Relaxed structures: P-3m1 La2O3(0001) on P-3m1 Sm2O2S(0001)

1 cell of La2O3(0001) on 1 of Sm2O2S(0001), with [1-210] along [11-20]; the film is strained by −0.8% and −0.8% in the plane and +1.3% along its normal. The learned potential PET-MAD placed the film on the substrate, for up to three pairs of terminations. DFT then relaxed up to 6 Å on each side of the interface, with the rest of the substrate held and the rest of the film rigid, and the same atoms of each slab alone.

The interface (6 La, 15 O, 3 S and 6 Sm atoms), relaxed in r2SCAN+rVV10:
30
Lattice="3.8919 0 0 -1.946 3.3705 0 0 0 50.4" pbc="T T F"
O -0.001 2.246 6.999
Sm 1.945 1.122 7.554
S 3.889 0.001 9.404
Sm -0.004 2.245 11.25
O 1.946 1.123 11.786
O 0 2.247 13.521
Sm 1.946 1.123 14.124
S 0 0 16.013
Sm 0 2.247 17.903
O 1.946 1.123 18.506
O 0 2.247 20.241
Sm 1.946 1.123 20.841
S 0 0 22.727
Sm 0.001 2.247 24.614
O 1.947 1.123 25.211
O 0.001 2.247 26.962
La 1.947 1.123 27.641
O -1.945 3.37 29.148
La 0.001 2.246 30.658
O 1.947 1.123 31.331
O 0.001 2.246 33.116
La 1.947 1.123 33.789
O -1.945 3.37 35.303
La 0.001 2.246 36.817
O 1.947 1.123 37.49
O 0.001 2.248 39.255
La 1.948 1.12 39.941
O -0.003 0.006 41.453
La 0.004 2.242 43.001
O 1.949 1.121 43.649

The strained slab of P-3m1 La2O3(0001) alone (6 La and 9 O atoms), relaxed in r2SCAN+rVV10:
15
Lattice="3.8919 0 0 -1.946 3.3705 0 0 0 30.24" pbc="T T F"
O 0.009 2.241 6.81
La 1.954 1.117 7.441
O -1.937 3.365 8.967
La 0.008 2.241 10.474
O 1.954 1.118 11.148
O 0.008 2.242 12.933
La 1.954 1.118 13.606
O -1.938 3.365 15.12
La 0.008 2.242 16.635
O 1.954 1.118 17.307
O 0.008 2.244 19.073
La 1.955 1.115 19.759
O 0.004 0.001 21.27
La 0.011 2.238 22.818
O 1.956 1.116 23.467
